Relaxed structures: amorphous Si84Sr16 oxynitride with 78% N

A learned potential made each cell by melting and quenching, and DFT then relaxed it at 0 K.

A cell of the glass, with its volume free (N44O13Si36Sr7), relaxed in r2SCAN+rVV10:
100
Lattice="11.0306 0 0 0 11.0306 0 0 0 11.0306" pbc="T T T"
N 1.964 10.593 0.017
N 8.238 2.865 0.103
N 6.095 8.234 0.527
Si 0.234 10.211 0.511
Si 3.636 11.017 0.545
Si 2.237 9.007 0.729
N 10.966 2.565 0.791
N 7.395 0.058 0.861
Si 4.595 2.831 0.866
Si 8.394 4.444 0.866
N 6.927 5.378 0.876
Si 4.476 8.286 1.039
O 8.785 8.83 0.966
N 3.575 1.527 1.128
N 0.702 8.611 1.142
Si 7.499 1.8 1.221
Sr 0.142 6.131 1.645
N 6.125 2.693 1.727
N 4.27 4.405 1.653
N 3.669 9.657 1.715
Si 8.755 10.339 1.716
N 10.349 11.008 1.756
Si 6.007 4.396 1.983
Si 10.335 1.686 2.074
O 4.3 7.219 2.207
N 8.734 4.554 2.545
N 8.632 1.809 2.554
Sr 7.649 7.297 2.75
Si 4.16 5.692 2.756
O 8.232 9.973 3.214
N 5.831 5.5 3.307
Sr 2.679 1.023 3.404
Si 8.398 3.236 3.54
O 0.064 1.966 3.587
O 10.003 7.004 3.575
N 3.035 5.958 3.938
N 6.803 3.279 4.31
N 2.671 3.079 4.516
Sr 3.674 8.506 4.483
Si 6.316 4.832 4.75
Si 10.174 7.993 4.777
O 6.049 8.133 4.752
Si 8.492 10.339 4.8
Si 3.068 4.656 4.928
Si 10.366 1.786 5.087
N 8.925 2.646 5.14
N 10.005 0.079 5.195
N 0.535 8.628 5.331
N 8.648 8.626 5.322
N 7.254 0.349 5.417
Si 7.293 2.113 5.47
N 4.275 0.017 5.558
O 4.887 4.528 5.647
O 1.681 11.003 5.626
N 7.379 5.835 5.654
Si 7.22 7.62 5.706
Si 0.262 10.185 5.949
Si 1.916 2.985 6.019
Si 5.749 0.323 6.332
N 2.135 4.726 6.33
N 0.27 2.565 6.357
Si 2.995 0.308 6.631
N 5.999 2.113 6.669
O 2.738 1.922 6.999
Si 5.255 3.643 7.078
Si 7.46 5.765 7.44
N 7.14 7.525 7.397
O 10.961 10.286 7.499
N 5.983 10.365 7.73
Si 0.011 3.211 7.963
N 6.39 4.561 8.031
Si 2.471 4.925 7.964
O 8.992 5.511 8.029
N 3.966 4.101 8.128
N 3.049 10.633 8.164
Si 6.526 8.784 8.318
Sr 8.995 0.323 8.377
O 2.736 6.497 8.544
N 1.186 4.115 8.7
N 4.859 8.397 8.729
Si 4.515 10.114 8.743
Sr 1.009 8.766 8.844
N 10.018 2.478 8.994
Si 5.147 4.404 9.375
Si 3.934 7.177 9.478
Sr 2.502 2.037 9.626
Si 9.202 6.093 9.576
N 7.582 9.357 9.619
N 10.019 7.515 9.738
O 7.607 6.57 9.801
N 5 5.995 10.057
N 10.249 10.179 10.198
N 4.889 3.061 10.286
Si 9.205 8.861 10.312
N 4.927 10.577 10.418
Si 9.903 3.054 10.597
N 9.641 4.911 10.764
Si 6.394 6.582 10.843
N 3.244 7.917 10.874
Si 6.521 9.923 10.898

A cell of the glass, with its volume free (N46O12Si37Sr7), relaxed in r2SCAN+rVV10:
102
Lattice="10.8908 0 0 0 10.8908 0 0 0 10.8908" pbc="T T T"
Si 7.387 0.29 0.077
N 5.177 3.127 0.145
Si 9.515 4.749 0.085
N 10.483 3.267 0.324
N 10.013 7.739 0.379
Sr 4.463 5.654 0.537
Si 2.764 8.557 0.528
Si 1.244 0.032 0.589
Si 9.712 1.882 0.958
N 2.317 4.112 1.091
N 1.344 9.322 1.157
N 10.728 0.612 1.271
N 2.464 0.919 1.465
N 8.697 5.051 1.484
Sr 7.695 7.7 1.545
Si 5.499 2.473 1.634
N 6.531 0.772 1.723
Si 2.502 2.627 1.815
Si 10.827 8.395 1.787
N 3.338 7.654 1.966
O 6.233 5.857 2.259
N 9.056 1.679 2.573
N 4.079 2.28 2.647
N 6.709 3.258 2.57
N 0.502 6.922 2.552
Si 7.435 4.844 2.687
N 9.747 9.352 2.661
Si 10.059 0.123 2.772
Si 3.334 0.681 2.945
Si 7.457 1.811 2.973
O 1.28 2.707 3.007
Si 2.043 7.093 3.079
N 4.383 10.255 3.146
Si 6.096 10.587 3.103
Sr 10.54 4.668 3.24
Si 3.825 8.637 3.347
N 6.853 9.142 3.329
O 2.84 5.817 3.992
N 2.299 8.457 4.149
N 6.646 0.95 4.237
N 10.633 0.459 4.339
Si 0.876 1.642 4.258
N 8.214 4.962 4.268
N 4.793 7.645 4.409
N 2.463 0.978 4.475
Sr 3.453 3.48 4.683
Si 6.304 8.342 4.691
Sr 9.217 9.21 5.015
Si 3.879 6.465 5.19
O 7.415 7.283 5.166
O 0.706 2.914 5.321
Si 7.981 5.826 5.693
Si 6.038 1.359 5.785
O 5.943 3.006 5.846
Si 1.982 8.438 5.842
O 4.722 5.211 5.883
N 6.114 9.418 5.988
Si 2.85 0.547 6.093
N 4.533 0.726 6.219
N 0.359 8.414 6.28
N 2.826 6.998 6.417
N 2.93 9.74 6.512
Si 4.64 9.914 6.756
Si 1.075 2.936 6.925
Si 5.669 4.239 6.913
N 9.067 6.476 6.936
O 7.053 0.856 6.991
N 2.409 4.088 6.982
N 7.062 5.152 7.149
N 1.833 1.386 7.255
Si 10.522 7.312 7.32
Si 2.231 5.79 7.431
Si 6.94 10.047 7.405
O 8.49 9.723 7.554
N 0.59 5.94 7.684
N 10.602 3.245 7.846
Sr 10.819 10.381 7.945
N 4.928 3.448 8.313
N 5.429 9.751 8.257
Si 8.03 6.078 8.362
Sr 8.244 2.507 8.462
Si 3.275 3.915 8.5
Si 10.515 4.761 8.537
O 3.214 5.552 8.789
N 10.371 8.011 8.909
Si 2.204 1.361 9.064
N 3.835 1.016 9.28
N 8.913 4.838 9.281
N 7.661 7.279 9.449
N 2.14 3.082 9.489
Si 5.08 2.13 9.699
Si 4.75 10.456 9.678
N 1.164 0.344 9.828
N 6.143 0.752 9.905
Si 8.872 8.374 9.94
N 0.269 5.351 10.219
Si 0.35 7.17 10.207
O 1.961 7.423 10.432
N 4.016 9.381 10.712
N 8.128 9.734 10.673
O 8.466 1.592 10.784
Si 1.194 3.907 10.762

A cell of the glass, with its volume free (N44O13Si36Sr7), relaxed in r2SCAN+rVV10:
100
Lattice="10.6599 0 0 0 10.6599 0 0 0 10.6599" pbc="T T T"
N 8.018 1.473 0.051
Si 4.93 8.205 0.112
Si 0.818 9.624 0.12
Si 0.587 3.763 0.21
N 2.464 9.764 0.339
Si 6.401 1.442 0.679
Si 9.604 1.355 0.902
N 10.069 2.948 1.012
Si 7.431 7.224 0.954
N 10.555 8.51 1.001
O 1.985 3.55 1.109
Si 0.365 6.76 1.147
Sr 4.139 5.172 1.311
N 5.627 2.719 1.435
Sr 7.916 4.124 1.503
N 4.874 8.951 1.632
N 1.964 6.501 1.664
N 7.926 8.697 1.742
O 6.486 0.321 1.796
Si 3.311 9.801 1.832
N 6.474 6.279 1.976
N 3.545 0.855 2.147
Si 9.513 9.242 2.279
Si 6.496 9.468 2.294
N 9.586 0.383 2.381
N 10.21 6.2 2.574
Si 4.63 2.119 2.728
Si 2.012 3.247 2.81
N 1.252 1.739 3.173
N 3.63 3.379 3.215
Si 1.366 6.121 3.198
N 2.506 9.6 3.398
Si 2.541 0.669 3.606
Si 10.295 1.433 3.674
N 1.311 4.471 3.741
Si 6.573 6.125 3.698
O 7.49 2.021 3.785
O 7.243 4.561 3.807
N 9.979 8.577 3.816
O 6.803 9.829 3.859
Si 9.503 6.82 3.968
N 9.693 3.033 4.068
N 5.057 1.206 4.224
Si 6.662 0.734 4.341
N 7.848 7.12 4.302
Si 8.099 3.375 4.538
N 1.884 6.923 4.539
N 5.212 6.343 4.659
Si 2.282 8.499 4.764
Si 0.121 4.098 4.917
N 10.428 0.496 5.129
N 9.834 5.553 5.211
N 2.718 1.033 5.344
Si 10.208 9.43 5.255
Sr 3.294 4.723 5.49
O 3.665 8.5 5.726
Si 4.349 1.454 5.83
Si 4.913 7.429 5.881
Si 7.714 7.697 5.897
N 1.182 9.316 5.924
N 7.087 0.726 5.991
Si 1.275 0.439 6.075
N 6.235 8.519 6.216
O 8.983 8.816 6.239
N 7.946 3.624 6.254
N 5.107 2.895 6.366
N 0.709 3.469 6.368
Si 6.747 2.394 6.652
Si 8.954 5.315 6.687
Si 6.25 10.085 6.777
N 7.786 6.48 7.05
N 4.776 0.293 7.272
O 4.533 6.545 7.283
N 1.261 0.972 7.751
Si 0.469 2.627 7.764
Sr 2.596 8.946 8.046
Sr 6.188 4.803 8.124
N 9.951 5.496 8.109
N 2.078 6.23 8.172
N 9.649 1.765 8.398
N 6.789 2.135 8.36
O 6.823 10.088 8.373
Si 5.839 0.756 8.625
Si 0.894 5.254 8.722
Si 3.639 6.25 8.749
Sr 8.56 8.337 8.838
Si 0.022 0.467 8.876
O 0.293 9.433 9.023
Si 8.264 2.411 9.243
N 1.075 3.516 9.16
O 4.249 4.939 9.469
N 8.187 4.041 9.578
Si 9.191 5.357 9.675
N 3.881 7.609 9.734
O 5.314 0.802 10.154
Sr 2.927 1.659 10.407
O 6.468 7.962 10.396
N 0.209 5.464 10.482
N 0.131 0.55 10.586
N 8.533 6.549 10.595

A cell of the glass, with its volume free (N46O12Si37Sr7), relaxed in r2SCAN+rVV10:
102
Lattice="10.9998 0 0 0 10.9998 0 0 0 10.9998" pbc="T T T"
Si 1.173 6.937 0.009
N 6.458 5.457 0.129
Si 6.649 3.869 0.334
N 8.954 9.589 0.324
N 0.11 5.652 0.388
N 2.875 7.259 0.434
Si 3.619 3.472 0.574
N 0.407 8.442 0.595
Si 7.494 8.91 0.836
N 5.277 2.973 0.877
Si 8.528 0.13 0.962
Si 6.316 6.816 0.996
O 2.672 2.163 1.095
N 6.929 10.464 1.308
O 7.781 3.217 1.361
N 4.289 0.19 1.641
N 3.268 4.704 1.704
Si 3.46 6.395 1.778
O 7.471 7.626 1.892
O 5.003 6.911 2.031
Si 10.738 5.341 2.104
N 9.27 0.708 2.403
O 9.147 5.11 2.434
Si 0.151 8.417 2.351
Si 3.213 1.194 2.461
Si 5.699 10.87 2.479
Si 5.572 2.813 2.603
Si 8.132 3.938 2.819
N 0.721 4.196 2.813
N 0.098 6.814 2.878
O 9.793 9.159 2.873
N 6.437 1.409 3
N 6.435 4.292 3.188
Si 2.299 4.601 3.161
N 4.066 2.521 3.335
N 2.73 6.35 3.427
N 2.052 0.611 3.518
Si 8.045 1.383 3.468
N 1.376 8.759 3.695
Si 9.622 10.532 3.727
N 5.677 9.794 3.78
N 8.603 2.871 4.067
Si 1.284 7.059 4.11
Sr 0.207 2.331 4.274
Sr 4.829 7.689 4.363
Si 1.434 10.341 4.416
N 8.153 0.014 4.576
N 2.529 3.976 4.83
Si 6.239 4.747 4.799
N 10.833 10.773 4.835
Si 3.942 2.978 4.982
Si 6.717 10.145 5.005
N 6.754 6.175 5.381
N 5.28 3.776 5.692
N 0.986 6.301 5.737
N 3.695 1.695 6.045
Si 1.706 4.739 6.107
N 7.195 8.832 6.105
N 2.173 10.208 6.188
N 6.038 0.009 6.408
Si 7.597 7.186 6.404
Sr 7.832 1.925 6.53
N 0.088 4.087 6.547
N 9.305 6.931 6.618
Si 2.384 0.92 6.771
Si 10.519 5.731 6.803
Si 4.859 1.037 7.123
Sr 10.569 9.46 7.066
N 1.018 1.624 7.307
Si 7.012 9.962 7.44
O 2.664 4.635 7.465
Si 2.959 9.764 7.666
Si 0.077 2.877 7.862
N 8.385 10.727 7.96
N 3.543 0.307 8.098
O 5.726 1.978 8.089
N 7.313 6.988 8.203
Sr 5.373 4.437 8.305
N 9.551 2.202 8.485
N 9.979 5.484 8.542
Si 9.065 6.94 8.468
O 5.977 9.33 8.561
N 2.781 8.716 8.836
Si 9.368 0.454 9.114
Si 2.233 4.589 9.105
O 4.707 6.916 9.086
Si 6.136 7.792 9.195
N 9.918 8.099 9.206
N 0.779 3.666 9.265
N 1.849 6.252 9.44
N 10.787 10.646 9.573
Si 3.193 7.33 9.663
O 7.165 3.291 9.834
Si 8.691 2.686 9.943
N 3.465 3.801 9.93
Sr 1.713 1.159 10.032
Si 10.633 4.764 9.987
Sr 5.55 0.641 10.395
Si 10.319 9.181 10.395
N 8.538 1.111 10.546
O 9.55 3.798 10.7
N 6.361 8.113 10.816

A cell of the glass, with its volume free (N44O13Si36Sr7), relaxed in r2SCAN+rVV10:
100
Lattice="10.6115 0 0 0 10.6115 0 0 0 10.6115" pbc="T T T"
Si 1.18 4.022 0.161
O 1.916 8.945 0.246
N 7.76 5.375 0.377
N 6.495 1.342 0.493
Si 2.303 10.585 0.526
N 9.401 1.402 0.833
Si 3.589 6.294 0.8
N 2.052 5.48 0.854
Si 7.854 0.488 0.986
Si 9.303 5.018 1.014
N 4.83 5.129 0.952
Si 4.952 1.14 1.103
N 7.575 9.237 1.304
Si 6.475 5.373 1.444
Sr 10.16 8.706 1.371
N 1.187 3.004 1.55
N 3.987 2.499 1.708
N 10.105 6.252 1.755
Si 10.254 2.443 1.912
N 2.17 0.463 2.124
Si 1.064 6.044 2.128
N 6.439 3.778 2.21
Si 4.736 3.895 2.183
O 3.756 7.189 2.178
Si 2.459 2.11 2.382
N 9.078 3.764 2.365
N 6.357 6.705 2.549
O 5.13 0.343 2.552
Si 7.274 8.194 2.681
N 7.809 0.995 2.932
Si 7.604 2.824 2.9
Si 4.745 6.493 3.314
O 8.719 7.83 3.42
N 10.397 1.916 3.547
N 1.531 6.664 3.549
O 10.129 9.912 3.547
Si 6.318 0.196 3.617
N 4.362 4.774 3.663
N 6.488 9.142 3.846
Si 9.384 0.608 4.01
N 2.427 2.907 3.996
Sr 2.018 9.509 4.064
Si 9.208 4.218 4.155
O 8.529 5.61 4.549
Si 0.849 2.724 4.618
N 7.922 3.149 4.557
N 0.162 4.318 4.834
N 4.723 7.263 4.821
Si 8.915 7.164 4.942
Si 3.421 4.011 4.957
Si 1.041 5.909 4.959
N 6.193 0.952 5.137
Si 6.131 8.227 5.255
N 3.474 0.257 5.563
N 8.966 0.891 5.718
Si 7.517 1.933 5.73
N 2.576 5.418 5.762
N 10.496 7.006 5.821
N 7.568 7.573 5.873
N 1.059 1.76 5.982
O 2.317 8.051 6.046
Si 3.542 6.94 6.093
Si 5.006 0.151 6.183
Si 2.77 1.535 6.365
N 3.952 2.987 6.35
O 5.642 9.272 6.389
Sr 6.677 5.22 6.451
Si 10.45 0.754 6.755
N 0.126 9.713 6.792
Si 0.84 8.209 6.902
N 6.952 2.703 7.077
N 4.553 6.848 7.399
Sr 8.112 9.455 7.393
Si 5.338 2.453 7.574
N 5.142 0.741 7.821
O 2.51 1.271 7.963
Sr 10.606 5.206 8.087
N 10.244 1.557 8.338
O 8.244 5.248 8.306
N 1.21 7.512 8.425
Sr 3.583 4.809 8.577
O 3.385 9.29 8.604
Si 1.352 1.849 8.926
O 5.265 3.331 8.903
Si 5.031 7.496 8.891
Si 4.624 10.289 9.116
N 1.776 3.423 9.327
O 6.093 6.315 9.298
N 5.876 9.024 9.348
Si 2.387 8.209 9.399
Sr 7.692 2.99 9.493
Si 7.717 6.246 9.467
N 8.412 7.745 9.545
Si 9.948 0.719 9.891
N 8.47 10.425 9.876
N 3.668 7.148 9.959
N 1.064 0.636 10.128
Si 7.485 8.983 10.165
N 10.148 4.259 10.424
N 3.939 0.311 10.578
